Relaxed structures from a DFT study of Si at the Σ3 (111)[1-10] symmetric tilt grain boundary in bcc W

They can include metastable forms and reference structures, such as a clean host or a free molecule. Learned potentials proposed many of the starting structures, and made any amorphous part.

A slab (SiW120), relaxed in r2SCAN with the first 20 atoms held:
121
Lattice="8.9633 0 0 4.4816 7.7624 0 0 0 39.32" pbc="T T F"
W 2.237 1.299 18.134
W 6.719 1.299 18.134
W 4.478 5.181 18.134
W 8.96 5.181 18.134
W 4.478 2.593 18.867
W 8.96 2.593 18.867
W 6.719 6.474 18.867
W 11.2 6.474 18.867
W 4.478 0.006 20.116
W 8.959 0.006 20.116
W 6.719 3.887 20.116
W 11.2 3.887 20.116
W 4.478 2.593 21.348
W 8.96 2.593 21.348
W 6.719 6.474 21.348
W 11.2 6.474 21.348
W 2.237 1.299 22.105
W 6.719 1.299 22.105
W 4.478 5.181 22.105
W 8.96 5.181 22.105
W 4.477 0 6.488
W 8.959 0 6.488
W 6.718 3.881 6.488
W 11.2 3.881 6.488
W 2.236 1.295 7.211
W 6.718 1.295 7.21
W 4.477 5.176 7.211
W 8.959 5.176 7.21
W 4.477 2.588 7.911
W 8.959 2.588 7.911
W 6.718 6.47 7.911
W 11.2 6.47 7.911
W 4.477 0.002 8.976
W 8.959 0.002 8.976
W 6.718 3.883 8.976
W 11.2 3.883 8.976
W 2.237 1.297 9.851
W 6.718 1.297 9.851
W 4.477 5.178 9.851
W 8.959 5.178 9.851
W 4.477 2.592 10.795
W 8.959 2.592 10.795
W 6.718 6.473 10.794
W 11.2 6.473 10.794
W 4.478 0.005 11.71
W 8.959 0.005 11.71
W 6.718 3.887 11.71
W 11.2 3.887 11.71
W 2.237 1.298 12.637
W 6.718 1.298 12.637
W 4.478 5.179 12.637
W 8.959 5.179 12.637
W 4.478 2.592 13.528
W 8.959 2.592 13.528
W 6.718 6.473 13.528
W 11.2 6.473 13.528
W 4.478 0.004 14.459
W 8.959 0.004 14.459
W 6.719 3.886 14.46
W 11.2 3.885 14.46
W 2.237 1.299 15.363
W 6.719 1.299 15.364
W 4.478 5.18 15.364
W 8.959 5.18 15.364
W 4.478 2.593 16.259
W 8.96 2.593 16.259
W 6.719 6.474 16.259
W 11.2 6.474 16.259
W 4.478 0.006 17.217
W 8.96 0.005 17.217
W 6.719 3.887 17.217
W 11.2 3.887 17.217
W 4.478 0.006 23.01
W 8.96 0.005 23.01
W 6.719 3.887 23.009
W 11.201 3.887 23.007
W 4.48 2.591 23.968
W 8.958 2.591 23.968
W 6.719 6.474 23.969
W 11.201 6.476 23.968
W 2.237 1.298 24.853
W 6.719 1.299 24.856
W 4.479 5.179 24.852
W 8.96 5.179 24.852
W 4.478 0.004 25.766
W 8.961 0.003 25.766
W 6.719 3.887 25.767
W 11.201 3.885 25.752
W 4.481 2.591 26.688
W 8.957 2.591 26.688
W 6.719 6.473 26.684
W 11.201 6.476 26.687
W 2.238 1.297 27.597
W 6.719 1.299 27.602
W 4.48 5.181 27.598
W 8.959 5.181 27.598
W 4.48 0.006 28.533
W 8.959 0.006 28.533
W 6.719 3.886 28.534
W 11.201 3.887 28.484
W 4.492 2.584 29.448
W 8.947 2.585 29.448
W 11.201 6.489 29.45
W 6.719 6.474 29.457
W 2.238 1.29 30.344
W 4.485 5.183 30.343
W 8.954 5.183 30.343
W 6.72 1.298 30.382
W 11.201 3.885 31.128
W 4.482 0.005 31.394
W 8.956 0.005 31.394
W 6.72 3.88 31.39
W 4.452 2.606 32.147
W 8.987 2.606 32.147
W 11.201 6.441 32.148
W 6.719 6.472 32.114
W 2.238 1.293 32.878
W 6.719 1.297 32.879
W 4.483 5.18 32.879
W 8.956 5.18 32.88
Si 11.2 3.886 33.637

A slab (SiW120), relaxed in r2SCAN with the first 20 atoms held:
121
Lattice="8.9633 0 0 4.4816 7.7624 0 0 0 39.32" pbc="T T F"
W 2.237 1.299 18.134
W 6.719 1.299 18.134
W 4.478 5.181 18.134
W 8.96 5.181 18.134
W 4.478 2.593 18.867
W 8.96 2.593 18.867
W 6.719 6.474 18.867
W 11.2 6.474 18.867
W 4.478 0.006 20.116
W 8.959 0.006 20.116
W 6.719 3.887 20.116
W 11.2 3.887 20.116
W 4.478 2.593 21.348
W 8.96 2.593 21.348
W 6.719 6.474 21.348
W 11.2 6.474 21.348
W 2.237 1.299 22.105
W 6.719 1.299 22.105
W 4.478 5.181 22.105
W 8.96 5.181 22.105
Si 4.479 2.586 5.682
W 6.727 3.882 6.439
W 11.195 3.882 6.439
W 8.961 7.755 6.441
W 13.442 7.76 6.441
W 2.265 1.308 7.167
W 6.693 1.308 7.167
W 4.479 5.143 7.165
W 8.961 5.174 7.198
W 8.961 2.581 7.912
W 6.715 6.469 7.91
W 11.206 6.469 7.91
W 4.479 2.587 8.187
W 8.961 0.001 8.933
W 6.727 3.886 8.971
W 11.194 3.886 8.971
W 8.961 7.754 8.97
W 2.224 1.286 9.863
W 6.733 1.286 9.863
W 4.479 5.192 9.861
W 8.96 5.176 9.853
W 4.479 2.59 10.835
W 8.96 2.59 10.786
W 6.719 6.472 10.787
W 11.202 6.472 10.787
W 4.479 0.002 11.714
W 8.96 0.004 11.71
W 6.721 3.886 11.713
W 11.2 3.886 11.713
W 2.235 1.294 12.633
W 6.723 1.294 12.633
W 4.479 5.18 12.634
W 8.96 5.177 12.636
W 4.479 2.591 13.546
W 8.96 2.592 13.532
W 6.72 6.471 13.532
W 11.2 6.471 13.532
W 4.479 0.002 14.461
W 8.96 0.003 14.459
W 6.72 3.884 14.462
W 11.201 3.884 14.462
W 2.236 1.296 15.37
W 6.72 1.296 15.371
W 4.478 5.181 15.371
W 8.96 5.179 15.369
W 4.478 2.591 16.261
W 8.96 2.593 16.26
W 6.72 6.473 16.259
W 11.2 6.473 16.259
W 4.478 0.005 17.22
W 8.96 0.006 17.221
W 6.719 3.887 17.22
W 11.2 3.887 17.22
W 4.478 0.006 23.009
W 8.96 0.006 23.008
W 6.719 3.887 23.009
W 11.2 3.887 23.009
W 4.478 2.593 23.971
W 8.96 2.593 23.971
W 6.719 6.474 23.971
W 11.201 6.474 23.971
W 2.237 1.299 24.851
W 6.719 1.299 24.851
W 4.478 5.18 24.851
W 8.96 5.18 24.851
W 4.478 0.005 25.767
W 8.96 0.005 25.767
W 6.719 3.886 25.767
W 11.2 3.886 25.767
W 4.478 2.593 26.68
W 8.96 2.593 26.68
W 6.719 6.474 26.68
W 11.2 6.474 26.68
W 2.237 1.3 27.597
W 6.719 1.3 27.597
W 4.478 5.181 27.597
W 8.959 5.181 27.597
W 4.478 0.006 28.522
W 8.959 0.006 28.521
W 6.719 3.887 28.522
W 11.2 3.887 28.522
W 4.478 2.593 29.453
W 8.959 2.593 29.453
W 6.719 6.474 29.453
W 11.2 6.474 29.453
W 2.237 1.298 30.334
W 6.719 1.298 30.334
W 4.478 5.179 30.334
W 8.959 5.179 30.334
W 4.478 0.004 31.383
W 8.959 0.004 31.383
W 6.718 3.886 31.383
W 11.2 3.885 31.383
W 4.478 2.592 32.096
W 8.959 2.592 32.096
W 6.718 6.473 32.096
W 11.2 6.473 32.096
W 2.237 1.298 32.825
W 6.718 1.298 32.825
W 4.478 5.179 32.825
W 8.959 5.179 32.825
